Relaxed surfaces of Ba5Tl2Mn5S12O48 (P1)

Miller indices refer to the conventional cell with roughly a = 10.1 Å, b = 15.2 Å, c = 7.8 Å, alpha = 90.0°, beta = 90.0°, gamma = 120.0°. A slab's termination, or an adsorbate's site, needn't be the most stable one. Unless it was free, the lattice is the bulk crystal's, which may come from another functional.

A (1-11) slab (10 Ba, 10 Mn, 96 O, 24 S and 4 Tl atoms, net moment 10.1 μB), relaxed in r2SCAN+U with the first 62 atoms held:
144
Lattice="12.7818 0 0 2.0134 13.2324 0 0 0 29.3873" pbc="T T F"
S 13.274 6.704 12.115
O 5.255 0.505 12.174
O 5.437 3.968 12.215
O 10.303 2.286 12.273
Mn 3.651 5.263 12.342
Ba 10.047 5.317 12.336
O 6.825 11.342 12.319
O 1.539 5.721 12.419
O 9.753 8.272 12.38
S 6.84 3.797 12.579
O 3.007 12.613 12.838
O 1.59 2.056 12.966
O 7.474 8.681 13.004
S 2.457 11.275 13.148
O 12.331 6.837 13.25
Mn 5.635 9.788 13.347
O 7.003 2.5 13.369
O 7.335 4.919 13.391
Ba 12.082 9.713 13.395
O 11.695 12.726 13.382
S 8.824 8.389 13.532
O 3.539 10.348 13.542
O 3.161 3.694 13.838
O 3.753 6.606 14.041
O 9.395 13.014 13.959
S 2.419 2.471 14.115
Tl 5.587 1.11 14.33
Ba 11.977 1.138 14.349
O 8.835 7.104 14.261
O 14.307 11.41 14.295
O 11.625 4.008 14.415
O 9.291 9.487 14.401
O 3.387 1.347 14.458
S 10.776 12.838 14.534
O 5.114 8.425 14.898
O 5.776 11.219 15.022
O 9.401 4.466 15.16
S 4.518 7.093 15.196
O 9.137 0.774 15.346
O 1.552 2.591 15.301
O 10.829 11.6 15.323
Tl 1.244 5.648 15.397
Mn 7.667 5.676 15.411
O 13.742 8.638 15.51
S 10.775 4.151 15.618
O 5.576 6.124 15.559
O 5.504 2.552 16.075
O 11.458 8.989 16.119
O 7.12 12.98 16.055
S 6.493 11.618 16.239
O 10.786 2.84 16.323
O 3.64 7.269 16.375
Ba 3.238 10.1 16.397
Mn 9.665 10.112 16.446
O 2.893 13.064 16.43
O 11.283 5.209 16.498
O 7.538 10.649 16.6
S 12.816 8.737 16.662
O 7.019 4.233 16.97
O 11.392 0.263 17.099
O 7.714 7.003 17.077
S 6.404 2.925 17.223
O 9.091 7.372 8.038
O 8.494 5.011 8.31
O 3.403 3.479 8.401
O 10.768 5.755 8.699
S 9.277 6.137 8.781
O 1.287 4.358 9.041
O 10.375 10.04 9.051
Tl 5.899 4.941 9.168
Mn 12.291 4.865 9.434
O 5.692 7.913 9.386
S 2.451 3.457 9.486
O 11.586 12.103 9.545
O 1.881 2.112 9.724
O 3.415 8.668 9.785
O 10.302 1.706 9.926
S 11.252 10.75 9.982
O 8.989 6.421 10.224
Ba 8.173 9.165 10.171
O 12.498 9.93 10.193
O 7.661 12.31 10.296
S 4.652 8.095 10.407
Mn 1.646 9.395 10.408
O 3.002 3.994 10.732
O 11.636 3.565 10.769
O 12.483 6.3 10.913
S 11.116 2.155 11.035
O 4.323 6.785 11.013
O 5.369 12.797 11.005
Ba 8.132 0.487 11.191
Mn 1.651 0.796 11.302
O 12.262 1.267 11.316
O 10.561 10.848 11.318
O 7.69 3.647 11.387
O 5.154 9.046 11.423
S 6.754 12.52 11.434
O 13.873 8.038 11.877
O 1.706 10.761 11.98
Mn 9.624 1.472 17.401
O 7.418 1.872 17.439
O 5.543 11.741 17.364
Ba 3.156 1.44 17.529
O 12.764 7.514 17.503
O 13.285 9.881 17.478
S 12.778 0.077 17.601
O 2.609 4.016 18.048
O 8.948 8.866 18.05
O 10.272 11.304 18.142
O 13.246 4.999 18.203
S 8.525 7.455 18.24
O 9.763 6.626 18.35
O 0.466 1.239 18.359
O 5.56 3.049 18.434
Mn 11.589 5.897 18.375
O 4.827 9.012 18.422
Ba 5.049 6.186 18.502
O 2.078 12.09 18.46
O 9.673 3.092 18.784
O 9.163 0.149 19.01
S 1.759 4.747 19.019
O 2.382 6.023 19.335
S 10.773 11.975 19.345
O 5.163 0.25 19.364
O 7.694 7.359 19.436
O 2.654 9.422 19.386
Mn 13.788 10.595 19.353
Ba 7.152 10.689 19.537
S 4.098 9.141 19.741
O 11.072 4.811 19.853
O 11.96 11.264 19.896
S 10.116 3.64 20.098
O 3.031 1.002 20.181
O 1.42 3.954 20.186
Ba 7.354 1.761 20.294
O 4.214 7.868 20.44
O 9.721 12.055 20.367
O 4.662 10.263 20.483
S 4.354 0.502 20.627
O 8.922 4.097 20.806
O 10.855 2.638 20.852
Tl 0.633 1.714 21.145
O 5.056 1.53 21.42
O 6.269 12.469 21.35

A (-111) slab (10 Ba, 10 Mn, 96 O, 24 S and 4 Tl atoms, net moment 10 μB), relaxed in r2SCAN+U with the first 67 atoms held:
144
Lattice="12.7859 0 0 2.019 13.2316 0 0 0 29.6314" pbc="T T F"
S 9.965 11.013 12.125
O 10.973 12.085 12.129
O 2.121 8.615 12.341
Ba 6.751 12.521 12.282
Mn 13.121 12.505 12.298
S 1.49 0.664 12.401
O 9.264 2.538 12.37
O 4.517 5.186 12.462
O 0.128 0.331 12.865
O 5.136 2.071 12.983
O 9.08 7.571 13.031
O 14.354 10.884 13.016
O 8.557 5.198 13.088
S 8.001 6.566 13.114
Mn 11.21 7.928 13.246
O 12.794 4.006 13.32
Ba 4.76 7.919 13.267
O 9.083 11.113 13.342
S 1.574 9.461 13.423
O 2.423 0.51 13.53
O 13 9.027 13.797
O 6.712 0.597 13.964
O 7.092 3.008 14.004
O 12.417 6.317 13.966
O 5.042 10.787 14.04
S 6.059 1.968 14.124
Tl 2.786 3.465 14.296
Mn 9.204 3.494 14.273
O 7.185 6.778 14.329
S 12.349 4.897 14.399
O 12.675 12.671 14.436
O 2.456 9.32 14.608
O 10.967 4.559 14.814
O 3.163 6.354 15.033
O 10.373 1.774 15.053
O 6.912 11.845 15.07
O 6.666 9.419 15.18
S 5.945 10.696 15.206
Tl 9.137 12.161 15.348
O 5.373 2.031 15.411
O 10.88 8.191 15.404
Ba 2.764 12.185 15.358
S 10.311 0.382 15.512
O 13.215 4.756 15.592
O 10.516 10.515 16.017
O 8.937 0.081 16.05
O 1.047 1.725 16.131
O 5.08 7.244 16.144
O 4.673 4.85 16.197
S 4.047 6.178 16.209
Ba 13.62 7.532 16.285
Mn 7.175 7.607 16.338
O 8.868 3.675 16.382
O 5.159 10.856 16.441
S 10.379 9.078 16.464
O 11.244 0.196 16.643
O 8.983 8.783 16.808
O 8.377 5.981 17.006
O 3.099 2.56 17.127
O 13.853 10.451 17.095
O 2.534 0.201 17.217
S 2.004 1.592 17.253
Mn 5.191 3.082 17.346
Ba 11.586 3.136 17.347
O 3.21 6.35 17.422
S 8.361 4.56 17.454
O 8.729 12.125 17.526
O 6.513 0.055 8.417
O 12.6 10.405 8.406
O 14.248 12.17 8.666
Tl 4.213 12.984 8.757
O 5.894 2.329 9.016
S 13.651 10.966 9.236
O 11.269 7.271 9.251
Ba 10.928 12.9 9.348
S 5.898 0.926 9.44
O 6.344 8.728 9.375
O 2.042 10 9.45
O 13.657 7.565 9.634
O 4.546 0.464 9.812
O 5.576 10.998 9.814
O 9.145 2.515 9.975
O 12.64 5.425 10.036
O 4.27 4.593 10.142
S 12.383 6.87 10.106
Mn 2.485 8.351 10.293
Ba 8.819 8.374 10.326
S 5.678 9.638 10.32
O 13.055 11.277 10.569
O 6.747 0.823 10.698
O 4.311 9.112 10.698
O 3.47 6.745 10.947
O 9.113 11.115 10.918
O 10.53 0.912 11.081
S 10.05 2.33 11.124
O 11.198 3.231 11.058
Ba 6.678 3.609 11.184
Mn 13.21 3.817 11.299
S 3.633 5.262 11.261
O 3.948 12.965 11.341
O 12.115 7.293 11.488
O 2.304 4.729 11.591
O 6.457 9.637 11.601
O 1.5 2.053 11.88
O 7.155 6.73 11.904
O 10.586 9.673 12.104
O 11.189 8.922 17.694
O 7.011 4.153 17.855
O 6.09 1.226 18.035
O 11.88 6.047 17.998
O 2.564 8.905 18.238
O 3.018 11.288 18.238
O 6.742 8.069 18.331
S 1.923 10.289 18.309
Mn 5.162 11.68 18.365
O 1.243 1.827 18.52
O 9.273 4.5 18.625
Ba 11.796 12.107 18.635
S 8.228 13.098 18.585
O 10.418 1.565 19.129
O 4.431 4.07 19.123
O 13.801 6.95 19.111
O 6.922 12.608 19.06
Ba 9.379 7.258 19.225
S 12.623 6.02 19.281
Mn 3.002 7.243 19.269
O 5.595 9.921 19.418
O 13.092 4.63 19.488
O 13.905 10.433 19.509
S 6.036 8.529 19.559
O 9.246 13.071 19.646
O 4.81 7.666 19.773
Mn 1.097 2.874 20.318
O 3.073 5.698 20.332
O 11.773 6.494 20.364
Tl 7.481 2.647 20.526
S 3.936 4.418 20.453
S 10.783 1.415 20.587
O 6.953 8.32 20.667
O 12.169 1.953 20.78
O 2.929 3.407 20.913
O 12.768 13.209 20.875
O 9.856 2.19 21.409
O 4.973 4.593 21.426

A (101) slab (10 Ba, 10 Mn, 96 O, 24 S and 4 Tl atoms, net moment 8 μB), relaxed in r2SCAN+U with the first 59 atoms held:
144
Lattice="12.7818 0 0 -5.997 13.9302 0 0 0 27.7253" pbc="T T F"
O -0.296 3.083 11.642
O 3.447 5.288 11.658
O -2.235 7.773 11.657
O 5.437 0.449 11.774
S 2.766 9.441 11.932
S 6.84 0.135 12.025
S 4.805 4.823 12.035
O 2.818 7.982 12.095
O 4.825 3.364 12.202
O 1.006 12.553 12.163
Mn 1.655 6.152 12.447
Ba 8.01 6.162 12.397
Tl -0.41 10.882 12.413
Ba 5.98 10.898 12.441
Mn 3.651 1.556 12.459
Ba 10.047 1.607 12.478
O -2.61 11.038 12.632
O 1.539 1.933 12.729
O -0.472 6.566 12.822
S -3.578 12.198 12.82
S 0.492 2.949 12.891
S -1.517 7.595 12.924
O -2.836 13.418 13.11
O 7.335 0.784 13.248
O 3.14 10.133 13.176
O 1.086 4.258 13.261
O 5.251 5.499 13.281
O -0.89 8.899 13.36
O 7.664 8.808 13.734
O 9.753 4.239 13.82
O 5.628 13.446 13.766
O -4.445 11.783 13.937
O -0.451 2.568 13.968
O -2.468 7.223 13.992
O 5.395 8.9 14.524
O 3.753 2.011 14.576
O 7.474 4.332 14.56
O 1.704 6.633 14.564
O -0.493 11.407 14.614
O 3.404 13.528 14.637
S 8.824 3.836 14.905
S 6.763 8.463 14.853
S 4.778 13.044 14.909
O 8.835 2.362 14.993
O 4.789 11.556 14.964
O 6.825 7.022 15.118
Mn 3.569 9.845 15.309
Ba -2.799 9.853 15.33
Tl 1.244 0.554 15.371
Mn 7.667 0.573 15.396
Ba -0.699 5.086 15.366
Mn 5.635 5.174 15.355
O 1.421 10.203 15.543
O 5.576 0.91 15.726
S 4.518 1.94 15.827
O 3.539 5.591 15.778
S 2.457 6.596 15.833
S 0.407 11.236 15.81
O 7.269 9.236 16.044
O 3.122 2.135 8.028
O -0.181 11.09 8.057
O 1.879 6.315 8.338
O -0.553 6.421 8.635
O 6.269 8.496 8.593
O 4.182 13.355 8.602
O 8.438 3.925 8.676
O -2.534 11.161 8.764
O 0.687 4.343 8.982
O -3.337 13.881 8.99
S 2.568 1.417 9.146
S 0.72 5.857 9.108
S -1.168 10.729 9.072
O 10.777 3.765 9.226
O 1.073 1.662 9.306
O 8.58 8.311 9.349
O 6.495 13.062 9.285
O -1.138 9.286 9.375
Tl 5.879 2.593 9.468
Mn -2.2 7.479 9.533
Mn -4.322 12.114 9.488
Mn -0.366 2.831 9.561
Ba 2.058 12.014 9.588
S 5.186 13.602 9.642
S 9.415 4.22 9.697
Ba 4.192 7.194 9.682
S 7.238 8.825 9.654
O 11.273 1.171 9.899
O 7.3 10.307 9.862
O 9.509 5.689 9.968
O -0.679 11.488 10.317
O 3.252 1.831 10.397
O 0.915 6.219 10.523
O 3.706 9.82 10.831
O 7.695 0.505 10.87
O 5.725 5.222 10.925
O 6.712 8.226 10.927
O 4.685 13.014 10.922
O 9.077 3.586 10.991
O 1.414 9.866 11.457
O -4.405 12.322 11.592
O 5.114 3.27 16.111
O 2.995 7.932 16.142
O 1.023 12.535 16.096
O 9.305 4.441 16.158
O 5.287 13.61 16.162
O -3.193 12.481 16.481
O -1.051 7.598 16.635
O 0.724 3.205 16.812
O -0.439 10.821 16.948
O 3.65 1.616 16.982
O 1.56 6.198 16.951
O 3.569 10.342 17.328
O 7.98 0.989 17.432
O 6.021 5.623 17.384
O -3.259 7.904 17.553
O 11.323 3.338 17.791
S -1.935 7.373 17.829
S -3.671 12.155 17.854
O -1.996 5.862 18.013
O -3.63 10.681 17.988
O -5.073 12.637 18.038
S -0.04 2.867 18.054
Ba 3.235 4.025 18.089
Ba 1.146 8.819 18.139
Mn 9.619 4.28 18.241
Mn 5.722 13.42 18.225
O -0.054 1.415 18.25
Ba -0.222 13.397 18.386
S 8.658 1.239 18.74
S 6.507 5.247 18.742
O 8.051 5.251 18.706
Tl 7.23 8.993 18.663
S 3.385 10.956 18.685
O 2.1 11.703 18.665
O 9.993 0.668 18.768
O -2.775 12.793 18.845
O 8.769 2.739 18.928
O -1.269 7.946 19.002
O 4.555 11.81 18.974
O 5.948 3.935 19.083
O 0.589 3.568 19.172
O 3.256 9.842 19.635
O 6.163 6.285 19.693
O 7.769 0.753 19.786

A (10-1) slab (10 Ba, 10 Mn, 96 O, 24 S and 4 Tl atoms, net moment 10.9 μB), relaxed in r2SCAN+U with the first 60 atoms held:
144
Lattice="12.7859 0 0 -5.993 13.9319 0 0 0 27.7709" pbc="T T F"
O 7.06 0.291 11.841
O 5.136 4.888 11.843
O 3.163 9.636 11.795
S 1.49 3.369 11.94
S -0.437 8.049 11.868
S -2.407 12.712 11.88
O 7.092 6.179 12.346
O -3.803 12.6 12.318
Ba 4.732 2.083 12.439
Tl 2.786 6.718 12.407
Mn 9.204 6.734 12.374
O -1.819 7.929 12.39
O 5.08 10.925 12.4
Ba 0.834 11.245 12.4
Mn 7.175 11.336 12.415
O 8.954 1.624 12.494
Mn 11.102 2.075 12.461
O 0.128 3.275 12.504
S 6.059 5.299 12.913
S 4.047 9.996 12.929
S 7.946 0.66 12.963
O 2.423 3.728 13.022
O 0.429 8.448 13.001
O -1.555 13.117 13.016
O 6.712 3.997 13.373
O 4.673 8.799 13.503
O 2.584 13.381 13.507
O 8.377 10.171 13.731
O 12.335 0.937 13.82
O 10.373 5.534 13.831
O 3.21 10.686 13.942
O 7.064 1.286 14.012
O 5.373 5.922 14.04
O 8.868 7.826 14.187
O 6.895 12.535 14.213
O 10.656 3.166 14.306
O -0.895 10.658 14.679
O 3.023 1.301 14.781
O 1.047 5.965 14.821
S 8.361 9.093 14.76
S 6.348 13.771 14.812
S 10.311 4.486 14.857
O 4.893 2.704 15.239
Ba 0.745 3.137 15.348
O 3.099 7.154 15.347
Mn 5.191 7.719 15.314
Ba -1.2 7.768 15.291
O 7.002 8.91 15.286
O 1.068 11.901 15.293
Mn 3.198 12.316 15.328
O 4.988 13.546 15.338
Tl 7.118 3.111 15.35
Ba -3.252 12.317 15.351
O 8.937 4.454 15.473
O -3.495 9.51 15.833
S -0.011 11.036 15.81
O 0.437 0.235 15.938
S 3.926 1.733 15.868
S 2.004 6.34 15.886
O -1.542 4.819 15.955
O 3.516 7.89 7.74
O 1.561 12.572 7.732
O 5.909 3.513 8.081
O 3.963 5.557 8.336
O 2.031 10.316 8.519
O 6.076 1.148 8.605
O -0.244 11.152 8.558
S 3.398 6.83 8.732
S 1.21 11.521 8.676
Tl 2.448 1.042 8.908
O 9.258 4.392 8.999
O 1.886 6.67 8.996
O 7.017 8.611 8.959
S 5.775 2.488 9.122
O 12.455 0.374 9.3
O -3.601 9.66 9.337
O -1.196 4.838 9.36
Ba 4.497 9.958 9.387
Ba 8.491 0.637 9.508
Ba 6.599 5.607 9.485
O 4.684 12.663 9.485
O 4.42 2.521 9.741
Mn 0.505 5.599 9.746
Mn -1.689 10.307 9.668
S 10.296 4.331 10.016
O 4.038 7.292 10.002
S 8.055 8.919 9.962
O 1.431 12.07 10.063
O 6.753 2.82 10.227
S 5.74 13.429 10.207
O 10.54 2.948 10.47
O 8.564 7.633 10.503
O -0.366 9.081 10.8
O 6.725 12.459 10.791
O -2.267 13.693 10.802
O 1.558 4.441 10.883
O 7.442 9.726 11.039
O 10.003 5.192 11.162
O 11.05 0.252 11.284
O 1.908 2.107 11.334
O 0.01 6.753 11.324
O -1.899 11.371 11.424
O 8.442 0.147 16.351
O 4.645 0.563 16.412
O 0.538 9.798 16.419
O 2.512 5.084 16.498
O 4.488 9.438 16.484
O 6.012 4.504 16.633
O -0.808 11.766 16.832
O 3.165 2.41 16.939
O 1.255 7.11 16.924
O 5.857 6.836 17.186
O 3.712 11.619 17.165
O 7.969 2.321 17.271
S 8.317 0.87 17.608
S 4.221 10.281 17.642
O -0.291 2.957 17.734
S 6.11 5.495 17.749
O -1.935 8.052 17.754
O -4.083 12.414 17.753
Mn 1.382 8.798 18.092
Mn -0.645 13.444 18.101
Mn 3.264 4.149 18.208
O 7.197 0.316 18.42
O 9.55 0.929 18.395
Ba 10.065 4.114 18.445
O 7.397 5.417 18.428
Ba 6.198 13.283 18.435
O 3.13 9.664 18.468
O 5.387 10.55 18.477
O 4.985 5.126 18.679
Tl 8.367 8.899 18.695
O -1.121 6.121 18.94
S 0.311 2.843 19.116
S -1.388 7.562 19.055
S -3.441 12.252 19.118
O 1.548 3.686 19.162
O -2.895 10.906 19.245
O -2.304 13.243 19.191
O -0.086 8.291 19.3
O 0.661 1.443 19.359
O -0.695 3.338 20.054
O -2.317 7.861 20.133
O -4.477 12.573 20.092

A (10-1) slab (10 Ba, 10 Mn, 96 O, 24 S and 4 Tl atoms, net moment 10.4 μB), relaxed in r2SCAN+U with the first 60 atoms held:
144
Lattice="12.7859 0 0 -5.993 13.9319 0 0 0 27.7709" pbc="T T F"
O 7.06 0.291 11.841
O 5.136 4.888 11.843
O 3.163 9.636 11.795
S 1.49 3.369 11.94
S -0.437 8.049 11.868
S -2.407 12.712 11.88
O 7.092 6.179 12.346
O -3.803 12.6 12.318
Ba 4.732 2.083 12.439
Tl 2.786 6.718 12.407
Mn 9.204 6.734 12.374
O -1.819 7.929 12.39
O 5.08 10.925 12.4
Ba 0.834 11.245 12.4
Mn 7.175 11.336 12.415
O 8.954 1.624 12.494
Mn 11.102 2.075 12.461
O 0.128 3.275 12.504
S 6.059 5.299 12.913
S 4.047 9.996 12.929
S 7.946 0.66 12.963
O 2.423 3.728 13.022
O 0.429 8.448 13.001
O -1.555 13.117 13.016
O 6.712 3.997 13.373
O 4.673 8.799 13.503
O 2.584 13.381 13.507
O 8.377 10.171 13.731
O 12.335 0.937 13.82
O 10.373 5.534 13.831
O 3.21 10.686 13.942
O 7.064 1.286 14.012
O 5.373 5.922 14.04
O 8.868 7.826 14.187
O 6.895 12.535 14.213
O 10.656 3.166 14.306
O -0.895 10.658 14.679
O 3.023 1.301 14.781
O 1.047 5.965 14.821
S 8.361 9.093 14.76
S 6.348 13.771 14.812
S 10.311 4.486 14.857
O 4.893 2.704 15.239
Ba 0.745 3.137 15.348
O 3.099 7.154 15.347
Mn 5.191 7.719 15.314
Ba -1.2 7.768 15.291
O 7.002 8.91 15.286
O 1.068 11.901 15.293
Mn 3.198 12.316 15.328
O 4.988 13.546 15.338
Tl 7.118 3.111 15.35
Ba -3.252 12.317 15.351
O 8.937 4.454 15.473
O -3.495 9.51 15.833
S -0.011 11.036 15.81
O 0.437 0.235 15.938
S 3.926 1.733 15.868
S 2.004 6.34 15.886
O -1.542 4.819 15.955
O 3.563 7.95 7.749
O 1.552 12.571 7.723
O 5.898 3.491 8.078
O 4.038 5.614 8.286
O 6.069 1.133 8.615
O 2.03 10.338 8.561
O -0.25 11.163 8.567
S 3.427 6.86 8.711
S 1.203 11.542 8.69
Tl 2.374 1.032 8.936
O 1.931 6.662 8.945
O 7.042 8.602 8.942
O 9.196 4.363 9.041
S 5.756 2.474 9.126
O 12.411 0.402 9.301
O -1.253 4.838 9.349
O -3.584 9.656 9.34
Ba 4.529 9.961 9.399
Ba 8.509 0.682 9.523
Ba 6.592 5.612 9.475
O 4.651 12.682 9.496
O 4.395 2.507 9.725
Mn 0.5 5.602 9.713
Mn -1.684 10.306 9.674
S 10.271 4.333 10.025
O 4.052 7.299 10.002
S 8.064 8.917 9.957
O 1.407 12.118 10.065
O 6.72 2.811 10.239
S 5.72 13.439 10.21
O 10.522 2.95 10.497
O 8.568 7.636 10.513
O -0.37 9.093 10.808
O 6.706 12.465 10.773
O -2.266 13.69 10.799
O 1.555 4.428 10.884
O 7.437 9.732 11.018
O 9.978 5.191 11.18
O 11.039 0.254 11.303
O 0.013 6.763 11.316
O 1.907 2.095 11.351
O -1.898 11.369 11.426
O 8.441 0.148 16.352
O 4.646 0.563 16.412
O 0.538 9.799 16.42
O 2.513 5.083 16.497
O 4.489 9.433 16.485
O 6.008 4.501 16.638
O -0.809 11.767 16.832
O 3.166 2.409 16.941
O 1.257 7.109 16.924
O 5.858 6.839 17.169
O 3.71 11.615 17.163
O 7.968 2.323 17.273
S 8.317 0.872 17.608
S 4.223 10.278 17.643
O -0.295 2.954 17.736
S 6.105 5.501 17.745
O -1.926 8.066 17.757
O -4.086 12.407 17.757
Mn 1.382 8.801 18.095
Mn -0.643 13.444 18.096
Mn 3.261 4.151 18.205
O 7.195 0.318 18.421
O 9.548 0.929 18.397
Ba 10.069 4.118 18.446
O 7.39 5.43 18.428
Ba 6.188 13.283 18.426
O 3.138 9.662 18.475
O 5.394 10.552 18.47
O 4.976 5.144 18.674
Tl 8.375 8.894 18.688
O -1.121 6.122 18.929
S 0.31 2.839 19.116
S -1.384 7.564 19.056
S -3.442 12.256 19.12
O 1.549 3.68 19.16
O -2.303 13.246 19.183
O -0.082 8.285 19.313
O -2.896 10.911 19.259
O 0.657 1.438 19.359
O -0.693 3.337 20.057
O -2.319 7.853 20.131
O -4.473 12.585 20.096
